Relaxed structures from a DFT study of Zr on Si's site in Si (Fd-3m)

They can include metastable forms and reference structures, such as a clean host or a free molecule. Learned potentials proposed many of the starting structures, and made any amorphous part.

A periodic cell (Si255Zr), relaxed in HSE06:
256
Lattice="-10.8781 10.8781 10.8781 10.8781 -10.8781 10.8781 10.8781 10.8781 -10.8781" pbc="T T T"
Si 10.878 8.159 -8.16
Si 9.518 6.799 -6.8
Si 14.953 6.799 -6.8
Si 9.518 12.234 -6.8
Si 6.8 14.953 -6.8
Si 5.434 5.448 -5.429
Si 8.156 8.159 -5.443
Si 13.595 8.158 -5.44
Si 10.877 10.876 -5.44
Si 8.156 13.594 -5.442
Si 5.438 16.31 -5.435
Si 9.523 4.082 -4.076
Si 6.801 6.804 -4.076
Si 12.236 6.793 -4.085
Si 9.512 9.518 -4.085
Si 6.773 12.24 -4.101
Si 4.081 4.134 -4.023
Si 13.594 5.4 -2.756
Si 8.119 10.875 -2.756
Si 5.443 2.724 -2.709
Si 10.88 2.716 -2.717
Si 8.157 5.439 -2.717
Si 2.716 5.476 -2.68
Si 5.434 8.162 -2.717
Si 10.87 8.151 -2.727
Si 5.431 13.598 -2.721
Si 4.08 1.361 -1.357
Si 14.958 1.357 -1.359
Si 1.36 4.081 -1.355
Si 6.801 4.082 -1.351
Si 12.238 4.075 -1.361
Si 17.679 4.072 -1.362
Si 14.959 6.743 -1.414
Si 9.515 6.796 -1.357
Si 1.358 9.523 -1.357
Si 6.794 9.52 -1.361
Si 12.231 9.512 -1.372
Si 4.076 12.239 -1.359
Si 9.461 12.241 -1.414
Si 6.79 14.96 -1.362
Si 4.074 17.676 -1.36
Si 9.54 1.362 -1.334
Si 4.081 6.821 -1.334
Si 13.571 8.063 -0.084
Si 10.781 10.852 -0.084
Si 5.438 0.002 0.003
Si 10.892 -0.002 0.015
Si 2.72 2.719 0.003
Si 8.16 2.72 0.008
Si 13.598 2.717 0.001
Si 19.038 2.712 0
Si 0.002 5.437 0.004
Si 5.439 5.441 0.008
Si 10.874 5.432 0.001
Si 16.321 5.429 -0.004
Si 2.717 8.173 0.015
Si 8.151 8.155 0.001
Si 5.436 10.88 0.001
Si 2.716 13.61 -0.012
Si 8.148 13.602 -0.004
Si 5.431 16.319 0
Si 2.714 19.038 -0.003
Si 4.07 -1.355 1.358
Si 9.518 -1.358 1.364
Si 1.364 1.351 1.358
Si 6.798 1.361 1.363
Si 12.242 1.362 1.369
Si 17.676 1.357 1.359
Si -1.338 4.054 1.358
Si 4.079 4.079 1.363
Si 9.517 4.08 1.364
Si 14.958 4.077 1.359
Si 1.36 6.799 1.364
Si 6.799 6.798 1.365
Si 12.225 6.793 1.36
Si -1.357 9.518 1.359
Si 4.081 9.523 1.369
Si 9.512 9.507 1.36
Si 1.36 12.245 1.353
Si 6.796 12.239 1.359
Si 4.076 14.957 1.359
Si 1.354 17.675 1.356
Si 5.424 -2.705 2.722
Si 10.877 -2.718 2.722
Si 2.723 0.004 2.721
Si 8.158 0.003 2.723
Si 13.601 -0.002 2.716
Si 19.037 -0.003 2.717
Si 0.014 2.705 2.722
Si 5.45 2.732 2.723
Si 10.878 2.723 2.725
Si 16.316 2.717 2.718
Si -2.684 5.4 2.723
Si 2.722 5.44 2.723
Si 13.602 5.442 2.715
Si 8.188 5.469 2.724
Si 0 8.158 2.722
Si 5.442 8.159 2.725
Si 10.969 8.25 2.724
Si -2.717 10.871 2.727
Si 2.717 10.882 2.716
Si 8.161 10.883 2.715
Si -0.002 13.599 2.715
Si 5.436 13.597 2.718
Si -2.721 16.317 2.72
Si 2.716 16.318 2.717
Si 9.512 -4.073 4.08
Si 14.957 -4.076 4.08
Si 1.36 -1.358 4.078
Si 6.796 -1.355 4.081
Si 12.239 -1.358 4.078
Si 17.674 -1.361 4.075
Si 4.086 1.367 4.079
Si 9.516 1.364 4.085
Si 14.948 1.362 4.075
Si 1.363 4.077 4.081
Si 6.817 4.098 4.079
Si 12.239 4.088 4.078
Si -1.354 6.793 4.08
Si 4.082 6.797 4.085
Si 14.957 6.793 4.092
Si 9.572 6.854 4.053
Si -4.067 9.512 4.086
Si 1.361 9.52 4.078
Si 6.807 9.52 4.078
Si -1.357 12.239 4.08
Si 4.081 12.229 4.075
Si 9.512 12.238 4.092
Si -4.073 14.964 4.098
Si 1.358 14.955 4.075
Si 6.794 14.959 4.078
Si 10.87 -5.431 5.447
Si 8.156 -2.715 5.44
Si 13.595 -2.718 5.44
Si 5.439 0.005 5.441
Si 10.878 0.002 5.439
Si 16.302 -0.002 5.425
Si 2.724 2.721 5.441
Si 8.158 2.728 5.446
Si 13.592 2.723 5.439
Si 0.004 5.437 5.44
Si 5.447 5.44 5.446
Si 10.888 5.466 5.429
Si -2.712 8.151 5.447
Si 2.721 8.159 5.439
Si 8.185 8.169 5.429
Si 0.001 10.876 5.44
Si 5.442 10.873 5.439
Si -2.711 13.594 5.449
Si 2.717 13.583 5.425
Si 8.151 13.598 5.443
Si -0.001 16.316 5.435
Si 5.434 16.315 5.436
Si -5.355 10.852 5.536
Si 12.263 6.854 6.745
Si 9.572 9.545 6.745
Si 9.515 -6.801 6.802
Si 6.801 -4.083 6.794
Si 12.236 -4.073 6.805
Si 4.079 -1.36 6.796
Si 9.518 -1.358 6.799
Si 14.953 -1.358 6.799
Si 1.359 1.36 6.796
Si 6.793 1.363 6.808
Si 12.232 1.364 6.801
Si -1.364 4.082 6.794
Si 4.082 4.075 6.808
Si 9.526 4.096 6.791
Si 14.952 4.08 6.8
Si -4.083 6.796 6.802
Si 1.361 6.799 6.799
Si 6.815 6.807 6.791
Si -6.799 9.507 6.805
Si -1.354 9.518 6.805
Si 4.082 9.513 6.801
Si 1.36 12.234 6.799
Si 6.799 12.234 6.8
Si 4.081 14.932 6.777
Si -4.025 12.241 6.856
Si 13.593 5.469 8.129
Si 10.888 8.169 8.132
Si 8.188 10.874 8.129
Si 10.874 -8.159 8.166
Si 8.157 -5.441 8.16
Si 5.434 -2.729 8.15
Si 10.877 -2.715 8.161
Si 2.712 -0.007 8.155
Si 8.157 0 8.159
Si 13.594 0.003 8.158
Si -0.01 2.716 8.15
Si 5.428 2.709 8.183
Si 10.871 2.728 8.158
Si -2.722 5.439 8.16
Si 2.719 5.439 8.159
Si 8.159 5.44 8.158
Si -5.44 8.155 8.166
Si 0.004 8.159 8.161
Si 5.447 8.152 8.158
Si -8.154 10.883 8.156
Si -2.684 10.875 8.198
Si 2.722 10.875 8.158
Si 5.439 13.59 8.157
Si 9.523 -4.082 9.516
Si 6.805 -1.378 9.512
Si 4.055 1.336 9.546
Si 9.509 1.363 9.524
Si 1.34 4.086 9.512
Si 6.795 4.076 9.522
Si 12.238 4.098 9.5
Si -1.364 6.804 9.516
Si 4.082 6.79 9.524
Si 9.526 6.807 9.502
Si -4.078 9.52 9.523
Si 1.363 9.518 9.521
Si 6.817 9.52 9.5
Si 9.517 12.234 9.518
Si 8.167 -2.729 10.883
Si 5.428 -0.058 10.889
Si 10.876 0.005 10.877
Si 2.661 2.709 10.889
Si 8.134 2.709 10.889
Si -0.01 5.448 10.883
Si 5.428 5.416 10.889
Si 10.871 5.44 10.87
Si -2.722 8.162 10.883
Si 2.724 8.157 10.878
Si 8.158 8.152 10.87
Si 5.45 10.875 10.867
Si 10.878 10.873 10.875
Si 6.853 -4.135 12.236
Si 4.164 -1.659 12.153
Si 1.06 1.445 12.153
Si -1.417 4.134 12.236
Si 9.509 4.075 12.235
Si -4.105 6.821 12.236
Si 1.359 6.802 12.238
Si 6.793 6.79 12.235
Si 4.086 9.519 12.231
Si 9.516 9.514 12.234
Si 6.771 1.336 12.262
Si 4.055 4.052 12.262
Zr 3.232 0.513 13.085
Si 5.523 -2.816 13.625
Si -0.097 2.804 13.625
Si 2.712 5.443 13.605
Si -2.759 5.476 13.601
Si 5.439 8.157 13.593
Si 5.427 2.709 13.656
Si 1.586 -1.133 14.731
Si 1.352 4.092 14.965
Si 4.164 1.445 15.257
Si 2.715 -2.628 16.226
Si 0.091 -0.004 16.226
Si 2.692 2.804 16.414
Si 1.347 1.36 17.683
Si 1.36 -1.358 20.388

A periodic cell (Si255Zr), relaxed in DD-r2SCAN (8.5% exact exchange):
256
Lattice="-10.8755 10.8755 10.8755 10.8755 -10.8755 10.8755 10.8755 10.8755 -10.8755" pbc="T T T"
Si 10.874 8.156 -8.157
Si 9.515 6.797 -6.798
Si 14.948 6.797 -6.798
Si 9.515 12.23 -6.798
Si 6.797 14.948 -6.797
Si 5.432 5.446 -5.427
Si 8.153 8.156 -5.441
Si 13.59 8.155 -5.438
Si 10.873 10.872 -5.438
Si 8.152 13.59 -5.44
Si 5.436 16.305 -5.433
Si 9.519 4.08 -4.074
Si 6.798 6.802 -4.074
Si 12.232 6.791 -4.083
Si 9.508 9.515 -4.083
Si 6.77 12.236 -4.099
Si 4.078 4.131 -4.022
Si 13.589 5.399 -2.754
Si 8.116 10.872 -2.754
Si 5.44 2.722 -2.707
Si 10.877 2.714 -2.715
Si 8.154 5.436 -2.716
Si 2.714 5.473 -2.679
Si 10.866 8.148 -2.726
Si 5.432 8.159 -2.716
Si 5.428 13.594 -2.72
Si 4.078 1.36 -1.356
Si 1.359 4.079 -1.354
Si 6.798 4.08 -1.35
Si 12.234 4.073 -1.36
Si 17.673 4.069 -1.361
Si 14.954 6.741 -1.412
Si 9.512 6.794 -1.356
Si 1.357 9.519 -1.356
Si 6.791 9.517 -1.36
Si 12.226 9.508 -1.371
Si 4.073 12.235 -1.358
Si 9.458 12.236 -1.412
Si 6.787 14.956 -1.361
Si 4.072 17.671 -1.359
Si 9.536 1.361 -1.334
Si 4.078 6.818 -1.334
Si 13.567 8.062 -0.082
Si 10.779 10.849 -0.082
Si 5.435 0.001 0.004
Si 10.888 -0.003 0.016
Si 2.718 2.718 0.004
Si 8.157 2.718 0.009
Si 13.594 2.715 0.002
Si 19.032 2.711 0.001
Si 0.001 5.435 0.005
Si 5.436 5.439 0.008
Si 10.87 5.43 0.001
Si 16.316 5.426 -0.003
Si 2.715 8.17 0.016
Si 8.148 8.152 0.001
Si 5.433 10.876 0.001
Si 2.714 13.605 -0.01
Si 8.144 13.598 -0.003
Si 5.428 16.315 0.001
Si 2.712 19.032 -0.002
Si 4.068 -1.355 1.358
Si 9.515 -1.359 1.364
Si 1.362 1.35 1.358
Si 6.795 1.359 1.363
Si 12.238 1.361 1.369
Si 17.671 1.356 1.36
Si -1.339 4.053 1.359
Si 4.077 4.077 1.363
Si 9.513 4.078 1.365
Si 14.953 4.075 1.359
Si 1.359 6.797 1.364
Si 6.796 6.796 1.365
Si 12.222 6.79 1.36
Si -1.358 9.515 1.36
Si 4.079 9.52 1.369
Si 9.508 9.504 1.36
Si 1.358 12.241 1.354
Si 6.793 12.236 1.359
Si 4.073 14.953 1.36
Si 1.353 17.67 1.357
Si 5.421 -2.706 2.722
Si 10.873 -2.718 2.722
Si 2.721 0.003 2.721
Si 8.155 0.002 2.723
Si 13.596 -0.002 2.716
Si 19.031 -0.004 2.717
Si 0.012 2.703 2.722
Si 5.447 2.729 2.723
Si 10.874 2.721 2.725
Si 16.311 2.715 2.718
Si -2.685 5.398 2.723
Si 2.72 5.437 2.723
Si 13.597 5.439 2.715
Si 8.183 5.465 2.724
Si -0.001 8.155 2.722
Si 5.439 8.157 2.725
Si 10.961 8.243 2.723
Si -2.717 10.867 2.727
Si 2.715 10.879 2.716
Si 8.157 10.879 2.715
Si -0.004 13.594 2.715
Si 5.433 13.593 2.718
Si -2.72 16.313 2.72
Si 2.714 16.313 2.717
Si 9.508 -4.073 4.08
Si 14.953 -4.076 4.08
Si 1.359 -1.359 4.078
Si 6.793 -1.356 4.08
Si 12.234 -1.359 4.078
Si 17.668 -1.361 4.075
Si 4.083 1.366 4.079
Si 9.512 1.362 4.084
Si 14.944 1.361 4.075
Si 1.362 4.075 4.08
Si 6.813 4.095 4.078
Si 12.234 4.086 4.078
Si -1.355 6.791 4.08
Si 4.08 6.794 4.084
Si 9.566 6.849 4.054
Si 14.952 6.79 4.091
Si -4.067 9.508 4.086
Si 1.359 9.517 4.078
Si 6.803 9.516 4.078
Si -1.358 12.235 4.08
Si 4.079 12.226 4.075
Si 9.508 12.235 4.091
Si -4.072 14.961 4.098
Si 1.357 14.951 4.075
Si 6.791 14.955 4.078
Si 10.866 -5.43 5.446
Si 8.153 -2.715 5.439
Si 13.59 -2.719 5.439
Si 5.437 0.004 5.441
Si 10.874 0.001 5.438
Si 16.297 -0.003 5.425
Si 2.722 2.719 5.441
Si 8.155 2.726 5.445
Si 13.587 2.721 5.438
Si 0.002 5.435 5.439
Si 5.444 5.437 5.445
Si 10.884 5.463 5.429
Si -2.713 8.148 5.447
Si 2.719 8.156 5.438
Si 8.18 8.166 5.429
Si -0.001 10.872 5.439
Si 5.439 10.87 5.438
Si -2.712 13.59 5.449
Si 2.715 13.579 5.425
Si 8.148 13.594 5.442
Si -0.002 16.311 5.434
Si 5.432 16.31 5.436
Si -5.357 10.849 5.533
Si 12.258 6.848 6.746
Si 9.566 9.541 6.746
Si 9.512 -6.801 6.801
Si 6.798 -4.083 6.793
Si 12.232 -4.073 6.804
Si 4.077 -1.361 6.795
Si 9.515 -1.359 6.798
Si 14.948 -1.359 6.798
Si 1.357 1.359 6.795
Si 6.79 1.362 6.807
Si 12.228 1.362 6.8
Si -1.365 4.08 6.793
Si 4.08 4.073 6.807
Si 9.522 4.093 6.791
Si 14.948 4.078 6.799
Si -4.083 6.794 6.801
Si 1.359 6.797 6.798
Si 6.811 6.804 6.791
Si -6.799 9.504 6.805
Si -1.355 9.515 6.804
Si 4.08 9.51 6.8
Si 1.359 12.23 6.798
Si 6.796 12.23 6.799
Si 4.078 14.928 6.776
Si -4.026 12.236 6.854
Si 5.432 -2.729 8.149
Si -0.012 2.715 8.149
Si 13.588 5.465 8.129
Si 10.884 8.166 8.132
Si 8.183 10.871 8.129
Si 10.87 -8.157 8.165
Si 8.154 -5.44 8.158
Si 10.874 -2.715 8.159
Si 2.709 -0.008 8.154
Si 8.155 -0.001 8.157
Si 13.589 0.002 8.157
Si 5.425 2.707 8.181
Si 10.867 2.726 8.157
Si -2.723 5.436 8.158
Si 2.717 5.438 8.157
Si 8.155 5.437 8.157
Si 5.444 8.15 8.157
Si -5.44 8.152 8.165
Si 0.002 8.156 8.159
Si -8.154 10.879 8.155
Si -2.685 10.872 8.196
Si 2.72 10.872 8.157
Si 5.436 13.586 8.156
Si 9.519 -4.083 9.514
Si 6.804 -1.378 9.509
Si 4.053 1.335 9.544
Si 9.506 1.362 9.522
Si 1.339 4.086 9.509
Si 6.792 4.074 9.52
Si 12.234 4.095 9.499
Si -1.365 6.802 9.514
Si 4.08 6.788 9.522
Si 9.522 6.804 9.501
Si -4.079 9.517 9.522
Si 1.362 9.514 9.52
Si 6.813 9.516 9.499
Si 4.077 12.231 9.517
Si 9.513 12.23 9.517
Si 8.164 -2.73 10.88
Si 5.427 -0.058 10.885
Si 10.872 0.004 10.876
Si 2.66 2.71 10.885
Si 8.132 2.707 10.887
Si -0.012 5.446 10.88
Si 5.425 5.414 10.887
Si 10.867 5.437 10.868
Si 8.155 8.15 10.868
Si -2.723 8.159 10.881
Si 2.722 8.154 10.876
Si 5.447 10.871 10.865
Si 10.874 10.87 10.873
Si 4.168 -1.657 12.145
Si 1.061 1.45 12.144
Si 6.849 -4.135 12.234
Si -1.417 4.132 12.234
Si 9.506 4.073 12.233
Si -4.105 6.818 12.234
Si 1.357 6.8 12.235
Si 6.79 6.788 12.233
Si 4.083 9.516 12.229
Si 9.512 9.51 12.232
Si 6.769 1.335 12.26
Si 4.053 4.051 12.26
Zr 3.223 0.505 13.089
Si 5.519 -2.814 13.621
Si -0.096 2.801 13.621
Si 2.709 5.441 13.603
Si -2.759 5.473 13.599
Si 5.437 8.154 13.591
Si 5.427 2.709 13.652
Si 1.575 -1.143 14.737
Si 1.351 4.091 14.962
Si 4.168 1.45 15.252
Si 2.714 -2.632 16.227
Si 0.086 -0.004 16.227
Si 2.691 2.801 16.409
Si 1.346 1.359 17.68
Si 1.359 -1.359 20.385

A periodic cell (Si255Zr), relaxed in r2SCAN:
256
Lattice="-10.8885 10.8885 10.8885 10.8885 -10.8885 10.8885 10.8885 10.8885 -10.8885" pbc="T T T"
Si 10.887 8.166 -8.167
Si 9.526 6.805 -6.806
Si 14.966 6.805 -6.806
Si 9.526 12.245 -6.806
Si 6.805 14.966 -6.806
Si 5.439 5.452 -5.433
Si 8.163 8.165 -5.448
Si 13.606 8.165 -5.445
Si 10.886 10.885 -5.445
Si 8.162 13.606 -5.446
Si 5.442 16.325 -5.44
Si 9.531 4.085 -4.079
Si 6.806 6.81 -4.078
Si 12.247 6.799 -4.088
Si 9.52 9.526 -4.088
Si 6.778 12.251 -4.104
Si 4.083 4.137 -4.026
Si 13.605 5.405 -2.757
Si 8.126 10.884 -2.757
Si 5.447 2.726 -2.71
Si 10.889 2.717 -2.719
Si 8.164 5.443 -2.719
Si 2.717 5.479 -2.682
Si 5.438 8.169 -2.719
Si 10.879 8.158 -2.729
Si 5.435 13.61 -2.723
Si 4.083 1.362 -1.357
Si 1.36 4.084 -1.355
Si 6.806 4.085 -1.352
Si 12.249 4.078 -1.362
Si 17.695 4.074 -1.363
Si 14.972 6.749 -1.414
Si 9.523 6.802 -1.357
Si 1.358 9.531 -1.357
Si 6.799 9.528 -1.362
Si 12.241 9.52 -1.373
Si 4.078 12.25 -1.36
Si 9.47 12.251 -1.414
Si 6.795 14.973 -1.363
Si 4.077 17.692 -1.361
Si 9.547 1.362 -1.335
Si 4.083 6.827 -1.335
Si 13.583 8.071 -0.082
Si 10.792 10.862 -0.081
Si 5.442 0.001 0.004
Si 10.901 -0.003 0.016
Si 2.722 2.721 0.004
Si 8.166 2.722 0.009
Si 13.61 2.719 0.001
Si 19.055 2.714 0.001
Si 0.001 5.441 0.005
Si 5.443 5.446 0.009
Si 10.883 5.436 0.001
Si 16.335 5.433 -0.003
Si 2.718 8.18 0.016
Si 8.157 8.162 0.001
Si 5.44 10.889 0.001
Si 2.717 13.621 -0.01
Si 8.154 13.614 -0.003
Si 5.435 16.334 0.001
Si 2.715 19.055 -0.002
Si 4.073 -1.357 1.36
Si 9.526 -1.361 1.366
Si 1.364 1.352 1.36
Si 6.803 1.361 1.365
Si 12.252 1.362 1.37
Si 17.692 1.357 1.361
Si -1.341 4.058 1.36
Si 4.082 4.082 1.365
Si 9.524 4.083 1.367
Si 14.971 4.08 1.361
Si 1.36 6.805 1.366
Si 6.804 6.804 1.367
Si 12.236 6.798 1.362
Si -1.36 9.526 1.361
Si 4.083 9.531 1.37
Si 9.519 9.515 1.362
Si 1.359 12.256 1.355
Si 6.801 12.25 1.361
Si 4.078 14.971 1.361
Si 1.354 17.691 1.358
Si 5.428 -2.709 2.725
Si 10.886 -2.722 2.726
Si 2.724 0.003 2.725
Si 8.165 0.002 2.726
Si 13.612 -0.002 2.719
Si 19.053 -0.004 2.72
Si 0.012 2.707 2.725
Si 5.453 2.733 2.726
Si 10.887 2.725 2.728
Si 16.33 2.719 2.722
Si -2.688 5.405 2.726
Si 2.723 5.444 2.726
Si 13.613 5.446 2.718
Si 8.193 5.472 2.727
Si -0.001 8.165 2.726
Si 5.445 8.166 2.728
Si 10.975 8.254 2.727
Si -2.721 10.88 2.731
Si 2.719 10.891 2.719
Si 8.167 10.892 2.719
Si -0.004 13.611 2.718
Si 5.44 13.609 2.722
Si -2.724 16.332 2.723
Si 2.717 16.332 2.72
Si 9.52 -4.078 4.085
Si 14.97 -4.081 4.085
Si 1.36 -1.361 4.082
Si 6.801 -1.358 4.085
Si 12.249 -1.36 4.083
Si 17.689 -1.363 4.08
Si 4.088 1.367 4.084
Si 9.523 1.364 4.089
Si 14.961 1.362 4.079
Si 1.363 4.08 4.085
Si 6.821 4.1 4.083
Si 12.249 4.091 4.083
Si -1.357 6.799 4.085
Si 4.085 6.802 4.089
Si 14.97 6.798 4.095
Si 9.578 6.857 4.059
Si -4.072 9.52 4.091
Si 1.361 9.528 4.083
Si 6.812 9.528 4.083
Si -1.36 12.249 4.085
Si 4.083 12.24 4.079
Si 9.519 12.249 4.096
Si -4.077 14.979 4.102
Si 1.358 14.968 4.08
Si 6.799 14.973 4.083
Si 8.162 -2.719 5.445
Si 13.606 -2.722 5.446
Si 5.443 0.004 5.447
Si 10.887 0.001 5.445
Si 16.316 -0.003 5.431
Si 2.725 2.722 5.447
Si 13.604 2.724 5.445
Si 0.002 5.442 5.445
Si 10.897 5.469 5.435
Si 2.722 8.166 5.445
Si 8.19 8.176 5.435
Si -0.001 10.885 5.446
Si 5.445 10.883 5.445
Si 2.718 13.595 5.431
Si 8.157 13.61 5.449
Si -0.002 16.33 5.441
Si 5.438 16.33 5.442
Si 10.879 -5.437 5.453
Si 8.165 2.73 5.452
Si 5.451 5.444 5.452
Si -2.716 8.158 5.453
Si -5.364 10.862 5.54
Si -2.715 13.606 5.455
Si 9.523 -6.809 6.809
Si 6.806 -4.088 6.801
Si 12.247 -4.078 6.812
Si 4.082 -1.363 6.803
Si 9.526 -1.36 6.806
Si 14.966 -1.36 6.806
Si 1.358 1.361 6.803
Si 6.798 1.364 6.815
Si 12.243 1.364 6.809
Si -1.367 4.085 6.801
Si 4.085 4.078 6.815
Si 9.533 4.098 6.799
Si 14.965 4.083 6.807
Si -4.088 6.802 6.809
Si 1.36 6.805 6.806
Si 6.819 6.812 6.799
Si 12.273 6.857 6.754
Si -6.807 9.515 6.812
Si -1.357 9.526 6.812
Si 4.085 9.522 6.809
Si 9.578 9.552 6.754
Si 1.36 12.245 6.806
Si 6.804 12.244 6.807
Si 4.083 14.946 6.784
Si -4.031 12.251 6.862
Si 13.604 5.472 8.139
Si 10.897 8.176 8.142
Si 8.193 10.883 8.139
Si 10.883 -8.167 8.175
Si 8.164 -5.447 8.168
Si 5.439 -2.733 8.158
Si 10.886 -2.718 8.169
Si 2.713 -0.009 8.164
Si 8.164 -0.001 8.168
Si 13.605 0.002 8.167
Si -0.012 2.718 8.158
Si 5.431 2.711 8.191
Si 10.88 2.73 8.167
Si -2.726 5.443 8.168
Si 2.72 5.444 8.167
Si 8.165 5.444 8.167
Si -5.446 8.162 8.174
Si 0.002 8.165 8.169
Si 5.451 8.159 8.167
Si -8.164 10.892 8.165
Si -2.688 10.884 8.206
Si 2.723 10.884 8.167
Si 5.443 13.602 8.165
Si 9.531 -4.088 9.526
Si 6.811 -1.38 9.521
Si 9.517 1.364 9.533
Si 1.341 4.09 9.521
Si 6.8 4.079 9.532
Si 12.249 4.1 9.511
Si -1.367 6.809 9.526
Si 4.085 6.796 9.533
Si 9.533 6.812 9.512
Si -4.083 9.528 9.533
Si 1.363 9.526 9.531
Si 6.821 9.528 9.511
Si 4.082 12.246 9.529
Si 9.525 12.244 9.528
Si 4.057 1.336 9.555
Si 8.173 -2.733 10.893
Si 5.432 -0.057 10.899
Si 10.885 0.004 10.889
Si 2.664 2.712 10.899
Si 8.141 2.711 10.9
Si 5.431 5.42 10.9
Si 10.88 5.444 10.881
Si -0.012 5.452 10.893
Si -2.726 8.169 10.894
Si 2.725 8.163 10.889
Si 8.165 8.159 10.881
Si 5.454 10.884 10.878
Si 10.887 10.883 10.886
Si 6.857 -4.14 12.248
Si 4.172 -1.659 12.16
Si 1.062 1.452 12.159
Si -1.419 4.136 12.249
Si 9.517 4.078 12.247
Si -4.11 6.827 12.249
Si 6.799 6.796 12.247
Si 4.088 9.527 12.244
Si 9.523 9.522 12.247
Si 6.776 1.336 12.275
Si 4.057 4.055 12.275
Si 1.358 6.808 12.25
Zr 3.231 0.51 13.101
Si 5.525 -2.817 13.637
Si -0.096 2.804 13.638
Si 2.713 5.447 13.619
Si -2.763 5.479 13.615
Si 5.443 8.164 13.607
Si 5.433 2.712 13.668
Si 1.58 -1.141 14.752
Si 1.352 4.095 14.98
Si 4.172 1.452 15.27
Si 2.717 -2.634 16.245
Si 0.087 -0.004 16.245
Si 2.694 2.804 16.428
Si 1.348 1.36 17.701
Si 1.36 -1.361 20.409
